Relaxed structures from a DFT study of the reaction Si-O + H2 → Si-H + H-O of one molecule with one Si-O bond in organosilicate glass (SiCOH) with CH2 as a quarter of its bridges (modelled as Si32C16O48H32)

They can include metastable forms, forms that only their symmetry keeps from distorting, and reference structures, such as a clean host or a free molecule. Many lattices were held, and may come from another functional. Learned potentials proposed many of the starting structures, and made any amorphous part.

A cell of the film after the gas was taken out (16 C, 32 H, 48 O and 32 Si atoms), relaxed in r2SCAN+rVV10:
128
Lattice="11.8382 0.1619 0.2626 0.1612 11.999 0.07 0.2624 0.0721 12.0268" pbc="T T T"
C 9.43 9.107 0.278
O 8.082 4.041 0.489
O 4.809 1.4 0.841
H 9.854 9.999 0.76
H 1.39 0.926 0.908
O 8.352 6.585 0.954
O 2.385 9.806 1.008
H 7.445 11.498 1.078
H 4.12 3.827 1.408
Si 8.537 8.084 1.583
Si 5.907 9.668 1.574
Si 8.061 5.153 1.674
H 7.291 2.457 1.754
C 6.704 11.311 1.865
O 7.047 8.593 1.994
Si 5.615 0.864 2.165
H 1.107 4.838 2.166
O 6.614 5.096 2.398
C 4.085 4.035 2.485
H 10.315 4.799 2.472
H 2.488 7.341 2.504
O 4.594 9.482 2.505
Si 2.976 9.647 2.504
H 3.919 5.122 2.579
C 6.697 2.26 2.654
H 0.254 3.438 2.833
H 7.292 11.127 2.781
O 2.335 1.679 2.92
H 10.574 8.26 2.926
C 1.036 4.178 3.04
C 9.352 4.937 2.983
H 1.102 8.264 3.07
Si 5.825 3.84 3.153
C 9.529 8.011 3.165
C 2.19 8.152 3.185
Si 2.631 3.258 3.305
O 2.571 11.011 3.282
O 4.605 0.519 3.416
H 7.397 1.964 3.44
H 9.182 4.025 3.572
Si 3.009 0.42 3.73
H 9.175 8.812 3.828
Si 9.639 6.404 4.115
Si 0.619 5.147 4.548
O 11.185 6.299 4.639
O 3.004 3.275 4.902
Si 2.462 7.565 4.893
C 6.026 4.08 5.004
O 1.898 6.052 4.959
H 6.881 0.74 5.124
H 6.999 4.596 5.076
H 5.279 4.816 5.344
O 4.037 7.515 5.298
O 8.67 6.378 5.44
C 2.628 0.569 5.513
H 1.547 0.409 5.62
H 8.231 1.762 5.637
O 0.313 4.116 5.772
O 1.692 8.533 5.936
H 8.878 10.603 5.867
C 7.269 1.337 5.962
Si 3.1 2.222 6.144
H 3.278 11.759 6.128
O 6.501 7.632 6.16
Si 6.115 2.751 6.313
Si 4.966 7.945 6.539
O 4.622 2.203 6.693
Si 7.885 6.999 6.715
H 9.978 11.589 6.803
O 4.747 9.514 6.863
C 9.094 10.935 6.895
Si 0.963 3.962 7.242
O 2.09 2.803 7.282
Si 0.914 8.905 7.291
O 11.169 9.022 7.261
O 8.729 8.165 7.434
Si 7.737 12.117 7.395
O 6.726 3.402 7.681
O 1.649 5.358 7.709
O 1.312 10.43 7.698
O 6.31 11.398 7.679
O 7.56 5.881 7.838
Si 9.686 9.421 7.788
O 4.551 7.135 7.87
Si 5.045 10.522 8.1
O 3.716 11.4 8.361
O 11.604 3.786 8.543
O 1.307 7.846 8.463
O 8.038 0.831 8.723
Si 6.875 4.658 8.658
Si 2.181 11.149 8.877
Si 1.582 6.332 9.008
O 1.455 0.627 9.208
O 5.399 5.067 9.21
Si 4.575 6.451 9.33
O 9.814 9.618 9.407
H 3.894 2.249 9.454
O 5.356 9.724 9.459
O 3.029 6.252 9.771
O 7.785 4.258 9.923
Si 11.648 4.084 10.147
H 11.174 6.452 10.218
H 2.736 9.167 10.22
Si 7.67 0.688 10.288
C 2.105 10.054 10.342
C 12.092 5.876 10.41
O 5.328 7.352 10.446
O 7.598 8.753 10.403
O 6.076 0.706 10.516
Si 1.8 1.576 10.525
C 3.581 2.134 10.501
O 0.898 2.93 10.545
H 1.071 9.703 10.454
Si 5.997 8.812 10.615
Si 8.869 9.718 10.732
O 10.213 3.734 10.77
O 8.408 11.274 10.921
H 3.639 3.132 10.954
O 8.334 1.922 11.101
Si 8.654 3.514 11.056
H 0.528 5.895 11.194
Si 4.71 0.967 11.36
O 4.133 11.532 11.605
Si 2.614 10.97 11.837
H 0.337 0.262 11.989
C 1.412 0.49 11.991
H 10.557 8.55 12.037
O 5.716 9.399 12.079

A cell of the film with the gas or its products, at a minimum along the reaction's path (16 C, 34 H, 48 O and 32 Si atoms), relaxed in r2SCAN+rVV10:
130
Lattice="11.8382 0.1619 0.2626 0.1612 11.999 0.07 0.2624 0.0721 12.0268" pbc="T T T"
O 8.069 4.083 0.451
H 9.824 10.044 0.733
H 1.358 0.95 0.85
O 4.777 1.449 0.789
O 8.33 6.627 0.921
O 2.368 9.832 0.951
H 7.409 11.54 1.021
H 4.102 3.877 1.362
H 9.674 1.744 1.528
Si 5.876 9.705 1.532
Si 8.043 5.194 1.639
Si 8.51 8.127 1.551
H 7.252 2.499 1.702
C 6.671 11.352 1.809
H 10.291 1.572 1.911
O 7.018 8.634 1.957
Si 5.581 0.904 2.113
H 1.088 4.883 2.117
C 4.063 4.077 2.44
H 10.295 4.833 2.439
O 6.596 5.132 2.36
H 3.895 5.164 2.541
H 2.468 7.379 2.454
O 4.566 9.526 2.468
Si 2.948 9.685 2.453
C 6.665 2.296 2.605
H 7.263 11.173 2.724
H 0.231 3.484 2.782
O 2.302 1.721 2.865
C 9.332 4.977 2.949
H 10.54 8.321 2.903
C 1.015 4.221 2.99
H 1.078 8.295 3.023
Si 5.801 3.878 3.111
C 9.498 8.055 3.136
C 2.167 8.188 3.137
O 2.53 11.053 3.218
Si 2.607 3.297 3.254
O 4.569 0.556 3.361
H 7.373 1.996 3.383
H 9.158 4.066 3.539
Si 2.973 0.458 3.673
H 9.129 8.847 3.802
Si 9.621 6.446 4.078
Si 0.603 5.189 4.5
O 11.172 6.346 4.593
Si 2.444 7.602 4.844
O 2.983 3.307 4.851
O 1.888 6.086 4.909
C 6.005 4.113 4.963
H 6.978 4.629 5.035
H 6.863 0.766 5.087
O 4.019 7.563 5.25
H 5.258 4.847 5.306
O 8.659 6.417 5.409
C 2.596 0.603 5.458
H 1.514 0.45 5.567
H 8.213 1.792 5.591
O 0.296 4.156 5.723
H 8.9 10.66 5.835
C 7.253 1.367 5.92
O 1.664 8.562 5.886
Si 3.079 2.252 6.091
O 6.482 7.664 6.118
H 3.243 11.788 6.069
Si 6.095 2.78 6.269
Si 4.948 7.986 6.494
O 4.601 2.227 6.638
Si 7.866 7.035 6.679
O 4.738 9.555 6.82
H 9.981 11.63 6.811
C 9.092 10.979 6.872
O 2.072 2.837 7.23
Si 0.946 3.999 7.192
Si 0.893 8.934 7.245
O 11.146 9.046 7.229
Si 7.565 0.157 7.29
O 8.7 8.205 7.405
O 6.702 3.429 7.641
O 1.296 10.459 7.643
O 1.636 5.392 7.663
O 6.303 11.431 7.653
O 7.536 5.911 7.795
O 4.522 7.177 7.822
Si 9.666 9.455 7.759
Si 5.028 10.562 8.06
O 3.698 11.444 8.308
O 1.293 7.878 8.418
O 11.586 3.823 8.491
Si 6.847 4.69 8.612
O 8.025 0.879 8.686
Si 2.162 11.181 8.821
Si 1.565 6.365 8.963
O 1.42 0.654 9.149
O 5.367 5.1 9.152
Si 4.554 6.488 9.28
H 3.863 2.257 9.388
O 9.796 9.652 9.378
O 5.322 9.763 9.423
O 3.01 6.288 9.729
O 7.746 4.296 9.887
Si 11.625 4.118 10.096
Si 7.653 0.734 10.25
H 11.158 6.484 10.175
H 2.729 9.2 10.158
C 2.097 10.085 10.284
C 3.55 2.159 10.437
C 12.076 5.907 10.364
O 5.317 7.383 10.392
O 7.572 8.806 10.366
H 1.064 9.731 10.401
O 6.058 0.753 10.473
Si 1.769 1.601 10.468
O 0.861 2.951 10.496
Si 5.97 8.849 10.573
O 10.183 3.786 10.711
Si 8.848 9.763 10.699
H 3.609 3.165 10.872
O 8.393 11.321 10.884
Si 8.629 3.56 11.014
O 8.316 1.966 11.066
H 0.514 5.922 11.148
Si 4.686 1.007 11.309
O 4.12 11.566 11.56
Si 2.602 10.998 11.781
H 0.318 0.271 11.926
C 1.389 0.511 11.933
H 10.533 8.596 12.009
O 5.68 9.42 12.041
C 9.666 9.223 12.274

A cell of the film with the gas or its products, at a minimum along the reaction's path (16 C, 34 H, 48 O and 32 Si atoms), relaxed in r2SCAN+rVV10:
130
Lattice="11.8382 0.1619 0.2626 0.1612 11.999 0.07 0.2624 0.0721 12.0268" pbc="T T T"
H 0.159 0.221 0.066
O 8.047 4.223 0.369
H 9.594 10.162 0.494
H 1.498 1.001 0.94
O 8.305 6.689 0.944
O 4.683 1.46 0.968
H 7.394 11.557 1.046
O 2.437 9.922 1.101
H 4.163 3.936 1.471
Si 8.062 5.243 1.632
Si 8.549 8.176 1.565
Si 5.906 9.678 1.594
H 7.298 2.497 1.725
C 6.66 11.354 1.834
O 7.098 8.688 2.089
Si 5.609 0.91 2.209
H 1.199 4.851 2.152
H 10.37 4.881 2.293
O 6.662 5.13 2.428
H 2.314 7.439 2.505
C 6.736 2.294 2.646
C 4.139 4.086 2.558
H 10.727 8.156 2.631
O 4.613 9.475 2.554
Si 3.004 9.702 2.596
H 3.968 5.167 2.712
H 7.274 11.169 2.734
H 0.326 3.431 2.758
C 9.426 4.994 2.845
O 2.397 1.701 3.034
C 1.081 4.182 3.014
C 9.703 8.053 3.02
H 1.035 8.466 3.143
Si 5.887 3.873 3.195
C 2.107 8.242 3.228
H 7.464 1.98 3.402
Si 2.686 3.292 3.362
H 9.295 4.078 3.438
O 2.66 11.044 3.439
O 4.687 0.568 3.527
H 9.551 8.897 3.706
Si 3.093 0.465 3.86
Si 9.685 6.457 3.976
Si 0.601 5.124 4.516
O 11.157 6.271 4.658
O 1.865 6.05 4.929
Si 2.396 7.576 4.904
O 3.06 3.362 4.96
C 6.13 4.131 5.043
H 7.123 4.611 5.073
O 8.556 6.504 5.159
H 6.853 0.818 5.252
O 3.976 7.561 5.266
H 5.422 4.916 5.357
C 2.754 0.661 5.647
H 8.25 1.792 5.732
O 0.292 4.029 5.692
H 1.681 0.475 5.791
H 9.063 10.87 5.905
O 6.418 7.847 5.967
O 1.679 8.492 6.021
C 7.28 1.404 6.079
Si 3.175 2.349 6.232
H 3.441 11.883 6.272
Si 6.198 2.868 6.419
Si 7.807 7.17 6.425
Si 4.905 8.04 6.486
O 4.679 2.41 6.834
O 4.674 9.591 6.881
C 9.165 11.071 6.983
O 8.728 8.291 7.098
H 10.041 11.735 7.071
Si 0.876 3.956 7.193
O 2.112 2.92 7.331
O 11.18 9.11 7.257
Si 7.589 0.171 7.426
Si 0.906 8.923 7.355
O 7.424 6.071 7.525
O 1.37 5.445 7.598
Si 9.665 9.449 7.706
O 6.336 11.4 7.739
O 6.894 3.536 7.754
O 4.539 7.198 7.82
O 1.374 10.426 7.761
Si 5.069 10.519 8.156
O 11.536 3.688 8.483
Si 6.936 4.935 8.544
O 3.769 11.422 8.481
O 1.205 7.865 8.561
O 8.03 0.832 8.862
Si 2.223 11.153 8.948
Si 1.429 6.301 8.971
O 5.438 5.174 9.138
O 1.477 0.632 9.246
Si 4.462 6.458 9.257
O 9.658 9.364 9.334
H 3.936 2.257 9.482
O 5.412 9.652 9.462
O 2.922 6.094 9.6
O 8.013 4.983 9.76
Si 11.538 3.989 10.087
H 11.03 6.375 10.17
H 2.763 9.183 10.31
Si 7.695 0.388 10.383
C 11.945 5.795 10.37
O 7.475 8.276 10.408
C 2.145 10.081 10.427
Si 1.816 1.605 10.546
C 3.603 2.175 10.527
O 0.819 2.898 10.529
O 4.991 7.356 10.494
H 7.654 2.742 10.612
Si 5.912 8.675 10.644
Si 8.655 9.39 10.608
H 1.109 9.746 10.569
O 7.821 10.781 10.592
O 10.075 3.538 10.651
O 6.216 0.897 10.783
H 3.66 3.189 10.945
Si 8.496 3.894 10.853
H 9.506 1.526 11.143
H 0.364 5.801 11.161
O 8.902 0.816 11.398
Si 4.741 1.043 11.45
O 4.219 11.565 11.608
Si 2.692 11.03 11.889
C 1.488 0.549 12.041
H 10.523 8.696 11.991
O 5.738 9.301 12.115
C 9.577 9.222 12.197

A cell of the film after the reaction (16 C, 34 H, 48 O and 32 Si atoms), relaxed in r2SCAN+rVV10:
130
Lattice="11.8382 0.1619 0.2626 0.1612 11.999 0.07 0.2624 0.0721 12.0268" pbc="T T T"
C 9.34 9.104 0.304
O 8.204 3.923 0.449
O 4.974 1.356 0.739
H 9.711 10.001 0.82
H 1 0.998 0.9
O 8.343 6.529 0.91
O 1.986 9.868 1.089
H 7.515 11.391 1.188
H 4.119 3.751 1.372
Si 5.837 9.644 1.5
Si 8.111 5.073 1.604
Si 8.429 8.028 1.556
H 7.412 2.378 1.827
O 6.894 8.477 1.9
C 6.707 11.223 1.91
Si 5.651 0.803 2.149
H 1.119 4.871 2.164
O 6.641 4.994 2.284
O 4.445 9.523 2.309
C 4.102 3.986 2.443
H 10.339 4.784 2.481
H 3.969 5.081 2.503
H 2.634 7.339 2.475
Si 2.834 9.68 2.464
C 6.729 2.188 2.663
H 0.262 3.48 2.836
O 2.312 1.693 2.931
H 7.203 10.995 2.868
C 1.051 4.214 3.041
C 9.361 4.918 2.966
H 1.132 8.082 3.016
H 10.391 8.395 2.97
Si 5.849 3.788 3.099
C 2.224 8.111 3.142
C 9.379 8.014 3.166
O 4.578 0.51 3.348
Si 2.633 3.275 3.3
O 2.534 11.02 3.331
H 7.352 1.888 3.51
H 9.192 4.011 3.564
Si 2.996 0.435 3.735
H 8.905 8.742 3.839
Si 9.615 6.404 4.083
Si 0.612 5.208 4.532
O 11.183 6.354 4.558
O 3.02 3.324 4.893
C 6.056 4.072 4.938
Si 2.497 7.603 4.866
H 7.032 4.584 5
O 1.879 6.115 4.965
H 6.828 0.677 5.176
H 5.315 4.817 5.269
O 4.06 7.494 5.317
O 8.694 6.365 5.442
C 2.692 0.623 5.534
H 8.203 1.695 5.626
H 1.622 0.426 5.685
O 0.298 4.214 5.787
O 1.713 8.666 5.81
C 7.236 1.305 5.98
H 9.129 10.832 5.958
O 6.577 7.729 6.127
H 3.381 11.831 6.14
Si 3.117 2.299 6.158
Si 6.144 2.785 6.289
Si 5.025 7.951 6.526
O 4.634 2.326 6.735
Si 7.948 7.058 6.704
O 4.663 9.498 6.855
C 9.199 11.051 7.036
H 10.047 11.752 7.126
Si 0.996 4.098 7.241
Si 1.035 9.014 7.227
O 2.068 2.878 7.267
O 11.271 9.056 7.348
O 8.82 8.241 7.368
Si 7.71 12.122 7.448
O 6.868 3.471 7.573
O 1.778 5.468 7.63
O 1.369 10.552 7.641
O 6.323 11.293 7.639
Si 9.772 9.467 7.828
O 7.645 5.964 7.858
O 4.772 7.079 7.854
Si 5.013 10.496 8.091
O 1.645 7.985 8.332
O 3.736 11.435 8.42
O 11.663 4.065 8.606
Si 7.057 4.655 8.63
O 7.815 0.867 8.821
Si 1.82 6.47 8.909
Si 2.17 11.247 8.881
O 1.429 0.729 9.189
O 5.588 5.011 9.244
Si 4.772 6.397 9.314
O 5.303 9.617 9.397
O 9.859 9.623 9.457
H 3.788 2.363 9.611
O 3.222 6.223 9.696
O 8 4.164 9.826
C 0.571 6.011 10.144
Si 11.769 4.452 10.198
Si 7.311 0.536 10.315
H 11.495 6.771 10.304
O 7.613 8.719 10.313
H 2.654 9.288 10.282
H 0.955 9.763 10.339
C 1.984 10.152 10.346
O 5.706 0.323 10.395
Si 1.641 1.668 10.545
O 5.441 7.29 10.485
C 3.45 2.136 10.632
O 0.784 3.056 10.572
Si 6.021 8.787 10.562
H 9.667 2.357 10.719
Si 8.842 9.697 10.727
O 10.325 4.624 10.87
O 8.27 11.22 10.9
Si 9.022 3.649 10.977
H 3.538 3.069 11.204
H 0.964 6.18 11.153
O 7.579 1.798 11.323
Si 4.525 0.854 11.396
H 6.822 2.009 11.9
Si 2.297 11.032 11.915
O 3.845 11.563 11.93
C 1.104 0.569 11.962
O 5.73 9.499 11.964
H 11.867 0.532 12.112
H 10.498 8.576 12.101

A cell of the film after the gas was taken out (16 C, 32 H, 48 O and 32 Si atoms), relaxed in r2SCAN+rVV10:
128
Lattice="11.8382 0.1619 0.2626 0.1612 11.999 0.07 0.2624 0.0721 12.0268" pbc="T T T"
O 8.072 4.08 0.452
H 9.831 10.041 0.726
O 4.777 1.449 0.791
H 1.366 0.947 0.854
O 8.335 6.625 0.918
O 2.366 9.828 0.954
H 7.413 11.54 1.02
H 4.099 3.877 1.361
Si 8.514 8.125 1.547
Si 5.88 9.707 1.525
Si 8.043 5.193 1.636
H 7.268 2.496 1.709
C 6.674 11.353 1.808
O 7.022 8.634 1.947
Si 5.586 0.906 2.113
H 1.085 4.878 2.117
C 4.063 4.078 2.439
H 10.293 4.833 2.444
O 6.593 5.135 2.353
H 3.896 5.164 2.54
H 2.463 7.379 2.455
O 4.57 9.52 2.46
Si 2.952 9.682 2.453
C 6.67 2.298 2.606
H 7.264 11.171 2.723
H 0.232 3.476 2.783
O 2.31 1.719 2.866
H 10.538 8.324 2.912
C 1.014 4.216 2.99
C 9.328 4.977 2.951
H 1.079 8.301 3.025
Si 5.802 3.88 3.107
C 9.495 8.055 3.136
C 2.166 8.189 3.139
O 2.542 11.052 3.22
Si 2.608 3.297 3.254
O 4.578 0.557 3.364
H 7.368 1.997 3.393
H 9.152 4.067 3.541
Si 2.981 0.458 3.675
H 9.119 8.845 3.801
Si 9.617 6.445 4.08
Si 0.599 5.185 4.499
O 11.168 6.341 4.594
Si 2.443 7.598 4.845
O 2.983 3.308 4.851
O 1.883 6.084 4.908
C 6.003 4.118 4.958
H 6.975 4.638 5.031
H 6.872 0.777 5.082
O 4.018 7.555 5.248
H 5.253 4.851 5.299
O 8.656 6.416 5.412
C 2.601 0.604 5.458
H 1.518 0.453 5.564
H 8.218 1.805 5.595
O 0.295 4.152 5.723
H 8.937 10.692 5.829
C 7.257 1.378 5.918
O 1.667 8.558 5.89
Si 3.081 2.254 6.091
O 6.477 7.66 6.122
H 3.244 11.788 6.072
Si 6.096 2.788 6.266
Si 4.943 7.984 6.493
O 4.604 2.233 6.638
Si 7.864 7.037 6.682
O 4.732 9.554 6.813
H 9.989 11.651 6.848
C 9.103 10.994 6.876
O 2.073 2.836 7.231
Si 0.946 3.996 7.192
Si 0.891 8.932 7.246
O 11.145 9.05 7.221
Si 7.564 0.163 7.285
O 8.696 8.216 7.396
O 6.703 3.441 7.635
O 1.296 10.456 7.646
O 6.299 11.435 7.631
O 1.632 5.39 7.663
O 7.542 5.92 7.808
O 4.513 7.181 7.823
Si 9.667 9.461 7.753
Si 5.031 10.563 8.051
O 3.699 11.44 8.31
O 1.282 7.875 8.42
O 11.587 3.815 8.49
Si 6.845 4.695 8.615
O 8.013 0.879 8.686
Si 2.163 11.178 8.824
Si 1.559 6.362 8.964
O 1.42 0.649 9.153
O 5.364 5.105 9.152
Si 4.547 6.492 9.28
H 3.856 2.257 9.393
O 9.797 9.652 9.373
O 5.342 9.765 9.41
O 3.004 6.289 9.73
O 7.734 4.288 9.893
Si 11.62 4.112 10.094
Si 7.647 0.729 10.25
H 11.153 6.478 10.179
H 2.738 9.199 10.162
C 2.1 10.081 10.287
C 3.545 2.158 10.442
C 12.072 5.901 10.364
O 5.308 7.389 10.393
O 7.579 8.79 10.366
H 1.069 9.72 10.401
O 6.052 0.751 10.475
Si 1.764 1.596 10.473
O 0.852 2.943 10.501
Si 5.976 8.849 10.567
O 10.175 3.783 10.701
Si 8.849 9.756 10.695
H 3.602 3.164 10.878
O 8.384 11.313 10.877
Si 8.624 3.553 11.015
O 8.314 1.959 11.067
H 0.511 5.913 11.149
Si 4.682 1.006 11.313
O 4.116 11.566 11.565
Si 2.599 10.995 11.785
H 0.314 0.273 11.943
C 1.387 0.508 11.94
H 10.537 8.592 12.002
O 5.687 9.43 12.032
C 9.671 9.22 12.269
